Relaxed structures from a DFT study of SiH2OC(CH3)(CHC(CH3)(O)) adsorbed on Ir(111)

They can include metastable forms and reference structures, such as a clean host or a free molecule. Learned potentials proposed many of the starting structures, and made any amorphous part.

A slab (C5H9Ir96O2Si), relaxed in rev-vdW-DF2 with the first 64 atoms held:
113
Lattice="10.9144 0 0 -5.4572 9.4522 0 0 0 30" pbc="T T F"
Ir 1.364 0.788 6
Ir 4.093 0.788 6
Ir 6.822 0.788 6
Ir 9.55 0.788 6
Ir 0 3.151 6
Ir 2.729 3.151 6
Ir 5.457 3.151 6
Ir 8.186 3.151 6
Ir -1.364 5.514 6
Ir 1.364 5.514 6
Ir 4.093 5.514 6
Ir 6.822 5.514 6
Ir -2.729 7.877 6
Ir 0 7.877 6
Ir 2.729 7.877 6
Ir 5.457 7.877 6
Ir 0 0 8.228
Ir 2.729 0 8.228
Ir 5.457 0 8.228
Ir 8.186 0 8.228
Ir -1.364 2.363 8.228
Ir 1.364 2.363 8.228
Ir 4.093 2.363 8.228
Ir 6.822 2.363 8.228
Ir -2.729 4.726 8.228
Ir 0 4.726 8.228
Ir 2.729 4.726 8.228
Ir 5.457 4.726 8.228
Ir -4.093 7.089 8.228
Ir -1.364 7.089 8.228
Ir 1.364 7.089 8.228
Ir 4.093 7.089 8.228
Ir 0 1.575 10.456
Ir 2.729 1.575 10.456
Ir 5.457 1.575 10.456
Ir 8.186 1.575 10.456
Ir -1.364 3.938 10.456
Ir 1.364 3.938 10.456
Ir 4.093 3.938 10.456
Ir 6.822 3.938 10.456
Ir -2.729 6.301 10.456
Ir 0 6.301 10.456
Ir 2.729 6.301 10.456
Ir 5.457 6.301 10.456
Ir -4.093 8.665 10.456
Ir -1.364 8.665 10.456
Ir 1.364 8.665 10.456
Ir 4.093 8.665 10.456
Ir 1.364 0.788 12.684
Ir 4.093 0.788 12.684
Ir 6.822 0.788 12.684
Ir 9.55 0.788 12.684
Ir 0 3.151 12.684
Ir 2.729 3.151 12.684
Ir 5.457 3.151 12.684
Ir 8.186 3.151 12.684
Ir -1.364 5.514 12.684
Ir 1.364 5.514 12.684
Ir 4.093 5.514 12.684
Ir 6.822 5.514 12.684
Ir -2.729 7.877 12.684
Ir 0 7.877 12.684
Ir 2.729 7.877 12.684
Ir 5.457 7.877 12.684
Ir 0.002 0.002 14.89
Ir 2.747 0.014 14.891
Ir -1.357 2.357 14.889
Ir 1.388 2.374 14.89
Ir 4.1 2.388 14.926
Ir 6.817 2.356 14.893
Ir 0.012 4.741 14.91
Ir 2.735 4.729 14.939
Ir 5.444 4.715 14.902
Ir 8.188 4.719 14.904
Ir -1.34 7.082 14.908
Ir 1.374 7.077 14.938
Ir 4.09 7.069 14.89
Ir 6.823 7.083 14.889
Ir 0.019 9.444 14.917
Ir 2.72 9.433 14.906
Ir 4.147 8.687 17.045
Ir 2.733 1.548 17.076
Ir 0.013 1.57 17.071
Ir 5.491 1.551 17.084
Ir 8.196 1.571 17.077
Ir -1.36 3.905 17.068
Ir 1.336 3.908 17.132
Ir 6.859 3.928 17.077
Ir -2.74 6.297 17.062
Ir -0.03 6.284 17.122
Ir 5.503 6.307 17.056
Ir -4.066 8.663 17.07
Ir -1.373 8.683 17.061
Ir 2.796 6.355 17.161
Ir 1.384 8.642 17.23
Ir 4.155 3.912 17.354
H 4.8 3.852 18.82
Si 2.527 4.185 19.105
O -0.263 6.499 19.213
C 2.73 6.831 19.227
C 1.639 7.937 19.271
H 4.303 8.342 19.473
H 4.843 6.658 19.746
C 0.372 7.42 19.79
O 2.394 5.631 19.944
C 4.002 7.357 19.881
H 1.983 8.802 19.858
H 2.505 3.213 20.239
H 3.813 7.478 20.964
H -0.299 9.032 20.996
C -0.174 7.939 21.079
H -1.135 7.469 21.315
H 0.55 7.757 21.889

A slab (C5H9Ir96O2Si), relaxed in rev-vdW-DF2 with the first 64 atoms held:
113
Lattice="10.9144 0 0 -5.4572 9.4522 0 0 0 30" pbc="T T F"
Ir 1.364 0.788 6
Ir 4.093 0.788 6
Ir 6.822 0.788 6
Ir 9.55 0.788 6
Ir 0 3.151 6
Ir 2.729 3.151 6
Ir 5.457 3.151 6
Ir 8.186 3.151 6
Ir -1.364 5.514 6
Ir 1.364 5.514 6
Ir 4.093 5.514 6
Ir 6.822 5.514 6
Ir -2.729 7.877 6
Ir 0 7.877 6
Ir 2.729 7.877 6
Ir 5.457 7.877 6
Ir 0 0 8.228
Ir 2.729 0 8.228
Ir 5.457 0 8.228
Ir 8.186 0 8.228
Ir -1.364 2.363 8.228
Ir 1.364 2.363 8.228
Ir 4.093 2.363 8.228
Ir 6.822 2.363 8.228
Ir -2.729 4.726 8.228
Ir 0 4.726 8.228
Ir 2.729 4.726 8.228
Ir 5.457 4.726 8.228
Ir -4.093 7.089 8.228
Ir -1.364 7.089 8.228
Ir 1.364 7.089 8.228
Ir 4.093 7.089 8.228
Ir 0 1.575 10.456
Ir 2.729 1.575 10.456
Ir 5.457 1.575 10.456
Ir 8.186 1.575 10.456
Ir -1.364 3.938 10.456
Ir 1.364 3.938 10.456
Ir 4.093 3.938 10.456
Ir 6.822 3.938 10.456
Ir -2.729 6.301 10.456
Ir 0 6.301 10.456
Ir 2.729 6.301 10.456
Ir 5.457 6.301 10.456
Ir -4.093 8.665 10.456
Ir -1.364 8.665 10.456
Ir 1.364 8.665 10.456
Ir 4.093 8.665 10.456
Ir 1.364 0.788 12.684
Ir 4.093 0.788 12.684
Ir 6.822 0.788 12.684
Ir 9.55 0.788 12.684
Ir 0 3.151 12.684
Ir 2.729 3.151 12.684
Ir 5.457 3.151 12.684
Ir 8.186 3.151 12.684
Ir -1.364 5.514 12.684
Ir 1.364 5.514 12.684
Ir 4.093 5.514 12.684
Ir 6.822 5.514 12.684
Ir -2.729 7.877 12.684
Ir 0 7.877 12.684
Ir 2.729 7.877 12.684
Ir 5.457 7.877 12.684
Ir -1.362 2.364 14.894
Ir 1.366 2.358 14.887
Ir 4.093 2.362 14.894
Ir 6.829 2.358 14.874
Ir -2.724 4.725 14.907
Ir -0.007 4.716 14.902
Ir 2.733 4.726 14.9
Ir 5.469 4.742 14.911
Ir -1.378 7.071 14.92
Ir 1.368 7.079 14.899
Ir 4.113 7.093 14.928
Ir 6.814 7.095 14.913
Ir -5.451 9.446 14.923
Ir -2.739 9.441 14.915
Ir -0.001 9.444 14.888
Ir 2.756 9.44 14.927
Ir 0.012 1.616 17.069
Ir 2.741 1.589 17.079
Ir 5.459 1.561 17.068
Ir 8.182 1.564 17.062
Ir 1.369 3.932 17.084
Ir 4.09 3.928 17.081
Ir 6.783 3.882 17.075
Ir -2.684 6.324 17.084
Ir 0.044 6.303 17.075
Ir 2.736 6.273 17.081
Ir -1.336 8.675 17.068
Ir 1.35 8.656 17.075
Ir 4.07 8.653 17.134
Ir -1.37 3.923 17.208
Ir 5.502 6.27 17.205
Ir -4.085 8.697 17.166
C 6.32 6.598 19.144
Si -2.51 4.479 19.219
O -3.196 6.119 19.182
C -4.389 8.125 19.216
O 4.238 8.869 19.234
C 5.392 8.883 19.749
H 7.318 3.612 19.799
H -3.474 8.344 19.786
H 5.441 4.887 20.146
H -1.517 4.682 20.326
C 5.527 5.973 20.275
H 4.509 6.389 20.289
H 0.895 1.032 20.748
C 0.127 0.272 20.972
H 6.017 6.181 21.245
H 10.107 0.769 21.255
H -4.945 9.115 21.804

A slab (C5H9Ir96O2Si), relaxed in rev-vdW-DF2 with the first 64 atoms held:
113
Lattice="10.9144 0 0 -5.4572 9.4522 0 0 0 30" pbc="T T F"
Ir 1.364 0.788 6
Ir 4.093 0.788 6
Ir 6.822 0.788 6
Ir 9.55 0.788 6
Ir 0 3.151 6
Ir 2.729 3.151 6
Ir 5.457 3.151 6
Ir 8.186 3.151 6
Ir -1.364 5.514 6
Ir 1.364 5.514 6
Ir 4.093 5.514 6
Ir 6.822 5.514 6
Ir -2.729 7.877 6
Ir 0 7.877 6
Ir 2.729 7.877 6
Ir 5.457 7.877 6
Ir 0 0 8.228
Ir 2.729 0 8.228
Ir 5.457 0 8.228
Ir 8.186 0 8.228
Ir -1.364 2.363 8.228
Ir 1.364 2.363 8.228
Ir 4.093 2.363 8.228
Ir 6.822 2.363 8.228
Ir -2.729 4.726 8.228
Ir 0 4.726 8.228
Ir 2.729 4.726 8.228
Ir 5.457 4.726 8.228
Ir -4.093 7.089 8.228
Ir -1.364 7.089 8.228
Ir 1.364 7.089 8.228
Ir 4.093 7.089 8.228
Ir 0 1.575 10.456
Ir 2.729 1.575 10.456
Ir 5.457 1.575 10.456
Ir 8.186 1.575 10.456
Ir -1.364 3.938 10.456
Ir 1.364 3.938 10.456
Ir 4.093 3.938 10.456
Ir 6.822 3.938 10.456
Ir -2.729 6.301 10.456
Ir 0 6.301 10.456
Ir 2.729 6.301 10.456
Ir 5.457 6.301 10.456
Ir -4.093 8.665 10.456
Ir -1.364 8.665 10.456
Ir 1.364 8.665 10.456
Ir 4.093 8.665 10.456
Ir 1.364 0.788 12.684
Ir 4.093 0.788 12.684
Ir 6.822 0.788 12.684
Ir 9.55 0.788 12.684
Ir 0 3.151 12.684
Ir 2.729 3.151 12.684
Ir 5.457 3.151 12.684
Ir 8.186 3.151 12.684
Ir -1.364 5.514 12.684
Ir 1.364 5.514 12.684
Ir 4.093 5.514 12.684
Ir 6.822 5.514 12.684
Ir -2.729 7.877 12.684
Ir 0 7.877 12.684
Ir 2.729 7.877 12.684
Ir 5.457 7.877 12.684
Ir -1.354 2.363 14.893
Ir 1.376 2.38 14.91
Ir 4.1 2.391 14.92
Ir 6.824 2.368 14.902
Ir 0.018 4.726 14.893
Ir 2.73 4.736 14.919
Ir 5.432 4.722 14.938
Ir 8.183 4.722 14.898
Ir -1.359 7.076 14.903
Ir 1.383 7.078 14.911
Ir 4.08 7.065 14.937
Ir 6.816 7.073 14.888
Ir -2.733 9.448 14.893
Ir 0.001 9.448 14.894
Ir 2.738 9.438 14.893
Ir 5.458 9.441 14.897
Ir 2.743 1.518 17.059
Ir 5.484 1.544 17.074
Ir 0.004 1.565 17.077
Ir 8.205 1.571 17.076
Ir -1.347 3.922 17.077
Ir 4.11 3.892 17.142
Ir 6.863 3.913 17.085
Ir -2.706 6.293 17.076
Ir -0.021 6.306 17.056
Ir 5.493 6.295 17.134
Ir -4.084 8.654 17.074
Ir -1.362 8.652 17.075
Ir 1.364 8.683 17.069
Ir 4.116 8.683 17.075
Ir 1.384 3.891 17.162
Ir 2.718 6.368 17.3
O 3.534 3.727 19.077
C 2.214 4.091 19.181
C 1.98 5.564 19.215
H 0.936 5.838 19.428
Si 5.668 5.984 19.458
C 2.939 6.571 19.596
H 1.451 8.158 19.741
H 6.093 4.623 19.92
H 1.566 2.207 20.009
H 3.149 8.688 19.957
O 4.133 6.236 20.13
C 1.472 3.281 20.225
H 6.542 6.973 20.166
C 2.432 7.878 20.155
H 0.407 3.547 20.253
H 1.921 3.481 21.214
H 2.341 7.765 21.25

A slab (C5H9Ir96O2Si), relaxed in rev-vdW-DF2 with the first 64 atoms held:
113
Lattice="10.9144 0 0 -5.4572 9.4522 0 0 0 30" pbc="T T F"
Ir 1.364 0.788 6
Ir 4.093 0.788 6
Ir 6.822 0.788 6
Ir 9.55 0.788 6
Ir 0 3.151 6
Ir 2.729 3.151 6
Ir 5.457 3.151 6
Ir 8.186 3.151 6
Ir -1.364 5.514 6
Ir 1.364 5.514 6
Ir 4.093 5.514 6
Ir 6.822 5.514 6
Ir -2.729 7.877 6
Ir 0 7.877 6
Ir 2.729 7.877 6
Ir 5.457 7.877 6
Ir 0 0 8.228
Ir 2.729 0 8.228
Ir 5.457 0 8.228
Ir 8.186 0 8.228
Ir -1.364 2.363 8.228
Ir 1.364 2.363 8.228
Ir 4.093 2.363 8.228
Ir 6.822 2.363 8.228
Ir -2.729 4.726 8.228
Ir 0 4.726 8.228
Ir 2.729 4.726 8.228
Ir 5.457 4.726 8.228
Ir -4.093 7.089 8.228
Ir -1.364 7.089 8.228
Ir 1.364 7.089 8.228
Ir 4.093 7.089 8.228
Ir 0 1.575 10.456
Ir 2.729 1.575 10.456
Ir 5.457 1.575 10.456
Ir 8.186 1.575 10.456
Ir -1.364 3.938 10.456
Ir 1.364 3.938 10.456
Ir 4.093 3.938 10.456
Ir 6.822 3.938 10.456
Ir -2.729 6.301 10.456
Ir 0 6.301 10.456
Ir 2.729 6.301 10.456
Ir 5.457 6.301 10.456
Ir -4.093 8.665 10.456
Ir -1.364 8.665 10.456
Ir 1.364 8.665 10.456
Ir 4.093 8.665 10.456
Ir 1.364 0.788 12.684
Ir 4.093 0.788 12.684
Ir 6.822 0.788 12.684
Ir 9.55 0.788 12.684
Ir 0 3.151 12.684
Ir 2.729 3.151 12.684
Ir 5.457 3.151 12.684
Ir 8.186 3.151 12.684
Ir -1.364 5.514 12.684
Ir 1.364 5.514 12.684
Ir 4.093 5.514 12.684
Ir 6.822 5.514 12.684
Ir -2.729 7.877 12.684
Ir 0 7.877 12.684
Ir 2.729 7.877 12.684
Ir 5.457 7.877 12.684
Ir 6.829 2.345 14.893
Ir 9.551 2.347 14.891
Ir 1.365 2.352 14.895
Ir 4.097 2.356 14.894
Ir -2.721 4.722 14.887
Ir 0.008 4.73 14.895
Ir 2.734 4.738 14.898
Ir 5.46 4.729 14.898
Ir -4.091 7.09 14.89
Ir -1.348 7.095 14.907
Ir 1.374 7.11 14.914
Ir 4.088 7.099 14.899
Ir -2.716 9.441 14.933
Ir 0.012 9.436 14.944
Ir 2.716 9.429 14.941
Ir 5.456 9.445 14.897
Ir 0.013 1.582 17.074
Ir 2.725 1.593 17.078
Ir 5.457 1.611 17.065
Ir 8.204 1.599 17.066
Ir -1.353 3.933 17.08
Ir 1.377 3.927 17.079
Ir 4.102 3.938 17.078
Ir 6.836 3.937 17.075
Ir -2.733 6.274 17.063
Ir 0.017 6.255 17.058
Ir 2.749 6.274 17.068
Ir 5.476 6.28 17.079
Ir -4.084 8.652 17.07
Ir -1.372 8.664 17.139
Ir 4.131 8.647 17.158
Ir 1.364 8.69 17.415
O -1.403 8.331 19.251
C 0.969 7.962 19.384
Si 4.176 8.552 19.491
H 5.164 1.052 19.643
C 1.544 9.31 19.566
H 1.628 7.159 19.736
C -0.42 7.79 19.82
H 6.696 1.956 19.867
C 6.174 1.013 20.074
H 4.059 7.176 20.09
O 2.803 9.409 20.06
H 5.269 9.255 20.228
H -0.502 5.923 20.805
C -0.675 6.985 21.054
H 6.083 0.915 21.172
H -1.711 7.108 21.387
H 0.031 7.249 21.855

A slab (C5H9Ir96O2Si), relaxed in rev-vdW-DF2 with the first 64 atoms held:
113
Lattice="10.9144 0 0 -5.4572 9.4522 0 0 0 30" pbc="T T F"
Ir 1.364 0.788 6
Ir 4.093 0.788 6
Ir 6.822 0.788 6
Ir 9.55 0.788 6
Ir 0 3.151 6
Ir 2.729 3.151 6
Ir 5.457 3.151 6
Ir 8.186 3.151 6
Ir -1.364 5.514 6
Ir 1.364 5.514 6
Ir 4.093 5.514 6
Ir 6.822 5.514 6
Ir -2.729 7.877 6
Ir 0 7.877 6
Ir 2.729 7.877 6
Ir 5.457 7.877 6
Ir 0 0 8.228
Ir 2.729 0 8.228
Ir 5.457 0 8.228
Ir 8.186 0 8.228
Ir -1.364 2.363 8.228
Ir 1.364 2.363 8.228
Ir 4.093 2.363 8.228
Ir 6.822 2.363 8.228
Ir -2.729 4.726 8.228
Ir 0 4.726 8.228
Ir 2.729 4.726 8.228
Ir 5.457 4.726 8.228
Ir -4.093 7.089 8.228
Ir -1.364 7.089 8.228
Ir 1.364 7.089 8.228
Ir 4.093 7.089 8.228
Ir 0 1.575 10.456
Ir 2.729 1.575 10.456
Ir 5.457 1.575 10.456
Ir 8.186 1.575 10.456
Ir -1.364 3.938 10.456
Ir 1.364 3.938 10.456
Ir 4.093 3.938 10.456
Ir 6.822 3.938 10.456
Ir -2.729 6.301 10.456
Ir 0 6.301 10.456
Ir 2.729 6.301 10.456
Ir 5.457 6.301 10.456
Ir -4.093 8.665 10.456
Ir -1.364 8.665 10.456
Ir 1.364 8.665 10.456
Ir 4.093 8.665 10.456
Ir 1.364 0.788 12.684
Ir 4.093 0.788 12.684
Ir 6.822 0.788 12.684
Ir 9.55 0.788 12.684
Ir 0 3.151 12.684
Ir 2.729 3.151 12.684
Ir 5.457 3.151 12.684
Ir 8.186 3.151 12.684
Ir -1.364 5.514 12.684
Ir 1.364 5.514 12.684
Ir 4.093 5.514 12.684
Ir 6.822 5.514 12.684
Ir -2.729 7.877 12.684
Ir 0 7.877 12.684
Ir 2.729 7.877 12.684
Ir 5.457 7.877 12.684
Ir 0.008 0.006 14.895
Ir 2.731 0.004 14.894
Ir 8.191 0.008 14.893
Ir 4.072 2.346 14.922
Ir -1.34 2.368 14.921
Ir 1.355 2.354 14.892
Ir 6.832 2.363 14.89
Ir -2.711 4.732 14.893
Ir 0 4.719 14.91
Ir 2.726 4.713 14.903
Ir 5.468 4.72 14.898
Ir -4.078 7.105 14.934
Ir -1.355 7.109 14.936
Ir 1.368 7.081 14.901
Ir 4.103 7.09 14.89
Ir -0.017 9.44 14.918
Ir -0.019 1.557 17.137
Ir 5.52 1.596 17.057
Ir 8.191 1.567 17.075
Ir 1.416 3.945 17.075
Ir 4.118 3.942 17.075
Ir 6.847 3.934 17.078
Ir -2.71 6.274 17.078
Ir 0.04 6.3 17.083
Ir 2.756 6.292 17.081
Ir 5.467 6.277 17.081
Ir -4.104 8.6 17.095
Ir 4.077 8.64 17.063
Ir 1.402 8.658 17.078
Ir 2.793 1.576 17.191
Ir -1.337 3.943 17.192
Ir -1.317 8.665 17.172
C 1.67 0.688 18.928
H -4.007 9.01 19.006
O -1.588 9.207 19.137
C 3.106 0.872 19.235
C 0.43 1.461 19.243
Si -0.637 3.917 19.453
O 0.626 2.769 19.708
H 4.77 9.114 19.753
H -0.009 5.151 20.016
C 10.346 0.698 20.103
H 9.358 1.176 20.084
H 4.624 2.12 20.081
C 3.574 1.855 20.274
H 2.954 2.758 20.278
H -1.77 3.533 20.358
H -0.204 0.686 21.146
H 3.517 1.371 21.264

A slab (C5H9Ir96O2Si), relaxed in rev-vdW-DF2 with the first 64 atoms held:
113
Lattice="10.9144 0 0 -5.4572 9.4522 0 0 0 30" pbc="T T F"
Ir 1.364 0.788 6
Ir 4.093 0.788 6
Ir 6.822 0.788 6
Ir 9.55 0.788 6
Ir 0 3.151 6
Ir 2.729 3.151 6
Ir 5.457 3.151 6
Ir 8.186 3.151 6
Ir -1.364 5.514 6
Ir 1.364 5.514 6
Ir 4.093 5.514 6
Ir 6.822 5.514 6
Ir -2.729 7.877 6
Ir 0 7.877 6
Ir 2.729 7.877 6
Ir 5.457 7.877 6
Ir 0 0 8.228
Ir 2.729 0 8.228
Ir 5.457 0 8.228
Ir 8.186 0 8.228
Ir -1.364 2.363 8.228
Ir 1.364 2.363 8.228
Ir 4.093 2.363 8.228
Ir 6.822 2.363 8.228
Ir -2.729 4.726 8.228
Ir 0 4.726 8.228
Ir 2.729 4.726 8.228
Ir 5.457 4.726 8.228
Ir -4.093 7.089 8.228
Ir -1.364 7.089 8.228
Ir 1.364 7.089 8.228
Ir 4.093 7.089 8.228
Ir 0 1.575 10.456
Ir 2.729 1.575 10.456
Ir 5.457 1.575 10.456
Ir 8.186 1.575 10.456
Ir -1.364 3.938 10.456
Ir 1.364 3.938 10.456
Ir 4.093 3.938 10.456
Ir 6.822 3.938 10.456
Ir -2.729 6.301 10.456
Ir 0 6.301 10.456
Ir 2.729 6.301 10.456
Ir 5.457 6.301 10.456
Ir -4.093 8.665 10.456
Ir -1.364 8.665 10.456
Ir 1.364 8.665 10.456
Ir 4.093 8.665 10.456
Ir 1.364 0.788 12.684
Ir 4.093 0.788 12.684
Ir 6.822 0.788 12.684
Ir 9.55 0.788 12.684
Ir 0 3.151 12.684
Ir 2.729 3.151 12.684
Ir 5.457 3.151 12.684
Ir 8.186 3.151 12.684
Ir -1.364 5.514 12.684
Ir 1.364 5.514 12.684
Ir 4.093 5.514 12.684
Ir 6.822 5.514 12.684
Ir -2.729 7.877 12.684
Ir 0 7.877 12.684
Ir 2.729 7.877 12.684
Ir 5.457 7.877 12.684
Ir 5.469 0.013 14.917
Ir 8.182 0.003 14.922
Ir -1.36 2.363 14.883
Ir 1.368 2.369 14.892
Ir 4.109 2.371 14.914
Ir 6.843 2.36 14.906
Ir -0.005 4.726 14.906
Ir 2.743 4.732 14.905
Ir 5.467 4.715 14.935
Ir 8.172 4.705 14.908
Ir -1.366 7.082 14.892
Ir 1.371 7.095 14.883
Ir 4.101 7.084 14.919
Ir 6.815 7.07 14.92
Ir -2.721 9.447 14.894
Ir 5.45 9.447 14.894
Ir 0.056 1.571 17.067
Ir 2.714 1.565 17.067
Ir 5.407 1.563 17.07
Ir 1.36 3.938 17.074
Ir -1.342 3.955 17.072
Ir -2.708 6.283 17.075
Ir 0.006 6.308 17.076
Ir 2.695 6.311 17.06
Ir 5.482 6.305 17.143
Ir -1.388 8.631 17.081
Ir 4.133 8.646 17.076
Ir -4.076 8.668 17.072
Ir 8.292 1.579 17.22
Ir 4.069 3.95 17.163
Ir 6.818 3.904 17.217
Ir 1.341 8.636 17.202
H 8.85 1.928 18.692
Si 7.084 0.665 18.99
O 5.854 1.897 19.226
C 6.108 3.372 19.158
C 4.678 3.926 19.227
O 5.174 6.28 19.247
C 4.553 5.292 19.736
H 4.032 3.235 19.789
H 8.01 3.299 20.21
C 7.02 3.766 20.305
H 7.17 4.855 20.305
H 7.538 0.339 20.376
H 2.631 5.237 20.625
C 3.651 5.557 20.901
H 3.644 6.623 21.154
H 6.573 3.46 21.269
H 3.954 4.953 21.77
